Relaxed structures: Fm-3m BaO(100) on Pnma LaScO3(001)

6 cells of BaO(100) on 2 of LaScO3(001), with [011] along [010]; the film is strained by +3.6% and −1.1% in the plane and −0.6% along its normal. The learned potential PET-MAD placed the film on the substrate, for up to three pairs of terminations. DFT then relaxed up to 6 Å on each side of the interface, with the rest of the substrate held and the rest of the film rigid, and the same atoms of each slab alone.

The interface (42 Ba, 28 La, 126 O and 28 Sc atoms), relaxed in r2SCAN+rVV10:
224
Lattice="0 8.0829 0 -11.5723 0 0 0 0 51.2" pbc="T T F"
O -9.545 0.126 6.767
O -3.759 0.126 6.767
O -9.547 3.919 6.763
O -3.761 3.919 6.763
O -11.462 6.065 7.207
O -5.676 6.065 7.207
La -8.811 6.067 7.506
La -3.025 6.067 7.506
La -8.523 2.028 7.58
La -2.736 2.028 7.58
Sc -11.372 4.091 7.663
Sc -5.586 4.091 7.663
Sc -11.371 8.038 7.665
Sc -5.585 8.038 7.665
O -6.038 2.023 7.806
O -0.251 2.023 7.806
O -7.451 4.442 8.772
O -1.665 4.442 8.772
O -7.448 7.679 8.775
O -1.662 7.679 8.775
O -10.45 4.363 9.399
O -4.664 4.363 9.399
O -10.447 7.756 9.395
O -4.661 7.756 9.395
O -8.9 2.022 9.876
O -3.114 2.022 9.876
La -6.064 6.062 10.35
La -0.278 6.062 10.35
Sc -8.655 4.045 10.435
Sc -2.869 4.045 10.435
Sc -8.655 8.081 10.435
Sc -2.868 8.081 10.435
La -11.32 2.023 10.499
La -5.534 2.023 10.499
O -8.474 6.063 10.995
O -2.688 6.063 10.995
O -6.979 0.462 11.609
O -1.192 0.462 11.609
O -6.979 3.58 11.609
O -1.193 3.58 11.609
O -9.86 0.427 12.11
O -4.073 0.427 12.11
O -9.86 3.614 12.11
O -4.073 3.614 12.11
O -11.384 6.062 12.702
O -5.598 6.062 12.702
La -8.425 2.021 13.204
La -2.639 2.021 13.204
Sc -5.786 0 13.266
Sc 0 0 13.266
Sc -5.786 4.041 13.266
Sc 0 4.041 13.266
La -8.933 6.062 13.329
La -3.147 6.062 13.329
O -5.974 2.021 13.83
O -0.188 2.021 13.83
O -7.499 4.469 14.423
O -1.713 4.469 14.423
O -7.499 7.655 14.423
O -1.713 7.655 14.423
O -10.392 4.469 14.946
O -4.606 4.469 14.946
O -10.392 7.655 14.946
O -4.606 7.655 14.946
O -8.867 2.021 15.538
O -3.081 2.021 15.538
La -6.04 6.062 16.04
La -0.254 6.062 16.04
Sc -8.679 0 16.102
Sc -2.893 0 16.102
Sc -8.679 4.041 16.102
Sc -2.893 4.041 16.102
La -11.319 2.021 16.165
La -5.532 2.021 16.165
O -8.491 6.062 16.667
O -2.705 6.062 16.667
O -6.966 0.427 17.259
O -1.18 0.427 17.259
O -6.966 3.614 17.259
O -1.18 3.614 17.259
O -9.86 0.427 17.782
O -4.073 0.427 17.782
O -9.86 3.614 17.782
O -4.073 3.614 17.782
O -11.384 6.062 18.375
O -5.598 6.062 18.375
Sc -5.786 0 18.939
Sc 0 0 18.939
La -8.425 2.021 18.877
La -2.639 2.021 18.877
Sc -5.786 4.041 18.939
Sc 0 4.041 18.939
La -8.933 6.062 19.001
La -3.147 6.062 19.001
O -5.974 2.021 19.503
O -0.188 2.021 19.503
O -7.499 4.469 20.095
O -1.713 4.469 20.095
O -7.499 7.655 20.095
O -1.713 7.655 20.095
O -10.37 4.433 20.624
O -4.598 4.476 20.595
O -4.597 7.649 20.595
O -10.37 7.693 20.624
O -3.136 2.02 21.212
O -8.815 2.022 21.276
La -6.038 6.063 21.736
La -0.261 6.063 21.66
Sc -2.924 0.012 21.771
La -11.234 2.023 21.774
La -5.533 2.021 21.78
Sc -2.923 4.028 21.77
Sc -8.663 4.054 21.86
Sc -8.663 8.072 21.859
O -2.686 6.062 22.287
O -8.462 6.063 22.373
O -1.117 0.376 22.739
O -1.11 3.681 22.729
O -6.798 0.277 22.783
O -6.798 3.765 22.784
O -9.907 0.332 23.548
O -4.055 0.283 23.49
O -9.905 3.714 23.549
O -4.052 3.752 23.49
O -11.56 6.067 24.165
Sc -0.227 0.048 24.411
Sc -0.227 4.006 24.405
Sc -5.948 0.088 24.543
Sc -5.948 3.951 24.544
O -5.516 6.06 24.512
La -3.042 6.048 24.576
La -2.926 2.007 24.878
La -8.975 6.067 24.862
O -0.042 2.029 25.084
La -9.086 2.023 25.188
O -5.327 2.02 25.225
O -7.723 4.074 25.513
O -1.963 4.16 25.525
O -1.965 7.928 25.526
O -7.721 8.05 25.509
O -9.877 6.104 27.04
O -9.663 2.054 27.488
Ba -0.621 3.811 27.78
Ba -0.627 7.85 27.797
O -2.443 1.97 27.997
Ba -4.378 3.967 28.031
Ba -4.382 8.074 28.033
Ba -8.036 4.082 28.079
Ba -8.04 8.04 28.075
O -2.318 5.976 28.224
O -6.081 6.036 28.316
O -6.184 1.976 28.401
Ba -2.372 1.925 30.719
Ba -10.095 1.956 30.715
O -0.396 3.913 30.673
O -4.291 3.953 30.733
Ba -2.393 5.96 30.734
O -4.288 8.047 30.735
O -0.399 8.042 30.652
O -8.287 4.038 30.827
Ba -10.136 5.993 30.836
Ba -6.216 6.023 30.828
O -8.293 7.95 30.826
Ba -6.225 1.982 30.851
O -10.096 1.953 33.513
O -6.239 1.953 33.513
O -2.381 1.953 33.513
Ba -8.167 3.974 33.513
Ba -4.31 3.974 33.513
Ba -0.452 3.974 33.513
O -10.096 5.994 33.513
O -6.239 5.994 33.513
O -2.381 5.994 33.513
Ba -8.167 8.015 33.513
Ba -4.31 8.015 33.513
Ba -0.452 8.015 33.513
Ba -10.096 1.953 36.254
Ba -6.239 1.953 36.254
Ba -2.381 1.953 36.254
O -8.167 3.974 36.254
O -4.31 3.974 36.254
O -0.452 3.974 36.254
Ba -10.096 5.994 36.254
Ba -6.239 5.994 36.254
Ba -2.381 5.994 36.254
O -8.167 8.015 36.254
O -4.31 8.015 36.254
O -0.452 8.015 36.254
O -10.096 1.953 38.994
O -6.239 1.953 38.994
O -2.381 1.953 38.994
Ba -8.167 3.974 38.994
Ba -4.31 3.974 38.994
Ba -0.452 3.974 38.994
O -10.096 5.994 38.994
O -6.239 5.994 38.994
O -2.381 5.994 38.994
Ba -8.167 8.015 38.994
Ba -4.31 8.015 38.994
Ba -0.452 8.015 38.994
Ba -10.091 1.956 41.751
Ba -6.234 1.956 41.751
Ba -2.376 1.956 41.751
O -8.178 3.974 41.81
O -4.32 3.974 41.81
O -0.463 3.974 41.81
Ba -10.091 5.998 41.751
Ba -6.234 5.998 41.751
Ba -2.376 5.998 41.751
O -8.178 8.016 41.81
O -4.32 8.016 41.81
O -0.463 8.016 41.81
O -10.103 1.942 44.322
O -6.246 1.942 44.322
O -2.388 1.942 44.322
O -10.103 5.984 44.322
O -6.246 5.984 44.322
O -2.388 5.984 44.322
Ba -8.168 3.972 44.449
Ba -4.311 3.972 44.449
Ba -0.453 3.972 44.449
Ba -8.168 8.013 44.449
Ba -4.311 8.013 44.449
Ba -0.453 8.013 44.449

The strained slab of Fm-3m BaO(100) alone (42 Ba and 42 O atoms), relaxed in r2SCAN+rVV10:
84
Lattice="0 8.0829 0 -11.5723 0 0 0 0 30.24" pbc="T T F"
Ba -8.212 3.988 6.934
Ba -4.354 3.986 6.934
Ba -0.497 3.992 6.936
Ba -8.212 8.028 6.936
Ba -4.355 8.027 6.935
Ba -0.497 8.034 6.934
O -10.15 1.934 7.064
O -6.289 1.934 7.064
O -2.431 1.934 7.063
O -10.145 5.975 7.063
O -6.29 5.977 7.063
O -2.434 5.975 7.064
Ba -10.14 1.964 9.631
Ba -6.282 1.963 9.631
Ba -2.425 1.963 9.632
O -8.213 3.983 9.556
O -4.355 3.982 9.556
O -0.498 3.982 9.556
Ba -10.14 6.006 9.633
Ba -6.282 6.003 9.633
Ba -2.425 6.005 9.631
O -8.212 8.022 9.556
O -4.355 8.023 9.557
O -0.497 8.025 9.556
O -10.138 1.96 12.386
O -6.281 1.96 12.386
O -2.423 1.96 12.386
Ba -8.209 3.981 12.386
Ba -4.352 3.981 12.386
Ba -0.494 3.981 12.386
O -10.138 6.002 12.386
O -6.281 6.002 12.386
O -2.423 6.002 12.386
Ba -8.209 8.022 12.386
Ba -4.352 8.022 12.386
Ba -0.494 8.022 12.386
Ba -10.138 1.96 15.126
Ba -6.281 1.96 15.126
Ba -2.423 1.96 15.126
O -8.209 3.981 15.126
O -4.352 3.981 15.126
O -0.494 3.981 15.126
Ba -10.138 6.002 15.126
Ba -6.281 6.002 15.126
Ba -2.423 6.002 15.126
O -8.209 8.022 15.126
O -4.352 8.022 15.126
O -0.494 8.022 15.126
O -10.138 1.96 17.867
O -6.281 1.96 17.867
O -2.423 1.96 17.867
Ba -8.209 3.981 17.867
Ba -4.352 3.981 17.867
Ba -0.494 3.981 17.867
O -10.138 6.002 17.867
O -6.281 6.002 17.867
O -2.423 6.002 17.867
Ba -8.209 8.022 17.867
Ba -4.352 8.022 17.867
Ba -0.494 8.022 17.867
Ba -10.133 1.963 20.624
Ba -6.276 1.963 20.624
Ba -2.418 1.963 20.624
Ba -10.133 6.005 20.624
Ba -6.276 6.005 20.624
Ba -2.418 6.005 20.624
O -8.22 3.982 20.683
O -4.362 3.982 20.683
O -0.505 3.982 20.683
O -8.22 8.023 20.683
O -4.362 8.023 20.683
O -0.505 8.023 20.683
O -10.145 1.949 23.195
O -6.288 1.949 23.195
O -2.43 1.949 23.195
O -10.145 5.991 23.195
O -6.288 5.991 23.195
O -2.43 5.991 23.195
Ba -8.21 3.979 23.322
Ba -4.353 3.979 23.322
Ba -0.495 3.979 23.322
Ba -8.21 8.021 23.322
Ba -4.353 8.021 23.322
Ba -0.495 8.021 23.322

The interface (42 Ba, 28 La, 126 O and 28 Sc atoms), relaxed in r2SCAN+rVV10:
224
Lattice="0 8.0829 0 -11.5723 0 0 0 0 51.2" pbc="T T F"
O -7.937 0.083 6.608
O -2.151 0.083 6.608
O -9.595 3.937 6.676
O -3.809 3.937 6.676
O -11.326 6.12 7.118
O -5.54 6.12 7.118
La -8.882 6.165 7.518
La -3.096 6.165 7.518
La -8.536 2.162 7.567
La -2.749 2.162 7.567
Sc -11.382 4.121 7.593
Sc -5.595 4.121 7.593
Sc -6.123 8.001 7.566
Sc -0.337 8.001 7.566
O -5.979 2.027 7.848
O -0.193 2.027 7.848
O -7.498 4.418 8.642
O -1.712 4.418 8.642
O -7.289 7.495 9.051
O -1.502 7.495 9.051
O -10.257 7.734 9.092
O -4.471 7.734 9.092
O -10.463 4.314 9.35
O -4.676 4.314 9.35
O -8.846 2.021 9.877
O -3.06 2.021 9.877
La -11.323 2.026 10.431
La -5.537 2.026 10.431
Sc -8.645 4.052 10.415
Sc -2.858 4.052 10.415
La -5.962 6.052 10.353
La -0.176 6.052 10.353
Sc -8.673 8.072 10.436
Sc -2.887 8.072 10.436
O -8.525 6.041 10.998
O -2.739 6.041 10.998
O -6.945 3.619 11.545
O -1.159 3.619 11.545
O -6.984 0.496 11.625
O -1.198 0.496 11.625
O -9.86 0.427 12.088
O -4.073 0.427 12.088
O -9.86 3.614 12.088
O -4.073 3.614 12.088
O -11.384 6.062 12.681
O -5.598 6.062 12.681
Sc -5.786 0 13.245
Sc 0 0 13.245
La -8.425 2.021 13.182
La -2.639 2.021 13.182
Sc -5.786 4.041 13.245
Sc 0 4.041 13.245
La -8.933 6.062 13.307
La -3.147 6.062 13.307
O -5.974 2.021 13.809
O -0.188 2.021 13.809
O -7.499 4.469 14.401
O -1.713 4.469 14.401
O -7.499 7.655 14.401
O -1.713 7.655 14.401
O -10.392 4.469 14.924
O -4.606 4.469 14.924
O -10.392 7.655 14.924
O -4.606 7.655 14.924
O -8.867 2.021 15.517
O -3.081 2.021 15.517
La -6.04 6.062 16.019
La -0.254 6.062 16.019
Sc -8.679 0 16.081
Sc -2.893 0 16.081
La -11.319 2.021 16.143
La -5.532 2.021 16.143
Sc -8.679 4.041 16.081
Sc -2.893 4.041 16.081
O -8.491 6.062 16.645
O -2.705 6.062 16.645
O -6.966 0.427 17.238
O -1.18 0.427 17.238
O -6.966 3.614 17.238
O -1.18 3.614 17.238
O -9.86 0.427 17.761
O -4.073 0.427 17.761
O -9.86 3.614 17.761
O -4.073 3.614 17.761
O -11.384 6.062 18.353
O -5.598 6.062 18.353
Sc -5.786 0 18.917
Sc 0 0 18.917
La -8.425 2.021 18.855
La -2.639 2.021 18.855
Sc -5.786 4.041 18.917
Sc 0 4.041 18.917
La -8.933 6.062 18.979
La -3.147 6.062 18.979
O -5.974 2.021 19.481
O -0.188 2.021 19.481
O -7.499 4.469 20.074
O -1.713 4.469 20.074
O -7.499 7.655 20.074
O -1.713 7.655 20.074
O -4.584 7.627 20.549
O -4.603 4.454 20.602
O -10.387 7.638 20.558
O -10.426 4.404 20.658
O -8.781 2.044 21.205
O -3.026 2.043 21.164
Sc -2.899 0.018 21.708
Sc -2.929 4.024 21.731
La -6.057 6.073 21.736
La -0.228 6.059 21.718
Sc -8.643 0.021 21.771
La -11.335 2.002 21.786
La -5.636 2.002 21.79
Sc -8.691 4.027 21.806
O -8.591 6.056 22.286
O -2.719 6.064 22.29
O -1.132 3.687 22.835
O -6.845 3.837 22.769
O -6.891 0.128 22.907
O -1.292 0.378 23.065
O -4.208 0.651 23.137
O -10.024 0.534 23.154
O -4.044 3.642 23.55
O -9.829 3.785 23.683
O -5.509 6.045 24.286
O -11.54 6.058 24.263
Sc -11.3 0.068 24.523
Sc -5.467 0.079 24.509
Sc -5.951 3.923 24.509
Sc -0.192 3.981 24.534
La -2.637 1.935 24.59
La -8.845 5.945 24.631
La -3.008 5.93 24.591
O -6.194 1.901 25.031
O -0.117 1.987 25.08
La -8.708 2.057 25.294
O -1.977 4.121 25.577
O -7.602 4.308 25.584
O -3.611 8.026 25.572
O -9.629 7.861 25.687
O -8.897 2.172 27.502
Ba -3.047 3.963 28.21
Ba -10.907 4.102 28.203
Ba -6.923 4.107 28.175
Ba -10.755 8.04 28.159
Ba -6.79 8.055 28.179
Ba -3.046 8.072 28.219
O -5.09 6.074 28.344
O -1.27 1.999 28.432
O -4.983 2.059 28.419
O -8.93 5.987 28.358
O -1.059 6.169 28.362
O -6.955 0.054 30.738
O -10.75 3.981 30.785
O -10.685 0.063 30.924
Ba -4.968 2.024 30.941
Ba -1.134 1.988 30.949
O -3.034 4.092 30.916
Ba -4.97 6.035 30.937
Ba -8.841 6.067 30.904
Ba -1.139 6.077 30.942
Ba -8.837 2.036 30.969
O -6.978 3.995 30.966
O -3.082 8.016 30.986
Ba -10.774 -0.001 33.681
Ba -6.917 -0.001 33.681
Ba -3.059 -0.001 33.681
O -8.845 2.02 33.681
O -4.988 2.02 33.681
O -1.13 2.02 33.681
Ba -10.774 4.041 33.681
Ba -6.917 4.041 33.681
Ba -3.059 4.041 33.681
O -8.845 6.061 33.681
O -4.988 6.061 33.681
O -1.13 6.061 33.681
O -10.774 -0.001 36.422
O -6.917 -0.001 36.422
O -3.059 -0.001 36.422
Ba -8.845 2.02 36.422
Ba -4.988 2.02 36.422
Ba -1.13 2.02 36.422
O -10.774 4.041 36.422
O -6.917 4.041 36.422
O -3.059 4.041 36.422
Ba -8.845 6.061 36.422
Ba -4.988 6.061 36.422
Ba -1.13 6.061 36.422
Ba -10.774 -0.001 39.163
Ba -6.917 -0.001 39.163
Ba -3.059 -0.001 39.163
O -8.845 2.02 39.163
O -4.988 2.02 39.163
O -1.13 2.02 39.163
Ba -10.774 4.041 39.163
Ba -6.917 4.041 39.163
Ba -3.059 4.041 39.163
O -8.845 6.061 39.163
O -4.988 6.061 39.163
O -1.13 6.061 39.163
Ba -8.84 2.023 41.92
Ba -4.983 2.023 41.92
Ba -1.126 2.023 41.92
Ba -8.84 6.065 41.92
Ba -4.983 6.065 41.92
Ba -1.126 6.065 41.92
O -10.784 0 41.979
O -6.927 0 41.979
O -3.07 0 41.979
O -10.784 4.041 41.979
O -6.927 4.041 41.979
O -3.07 4.041 41.979
O -8.852 2.009 44.49
O -4.995 2.009 44.49
O -1.138 2.009 44.49
O -8.852 6.05 44.49
O -4.995 6.05 44.49
O -1.138 6.05 44.49
Ba -10.775 4.039 44.618
Ba -6.917 4.039 44.618
Ba -3.06 4.039 44.618
Ba -10.775 8.08 44.618
Ba -6.917 8.08 44.618
Ba -3.06 8.08 44.618
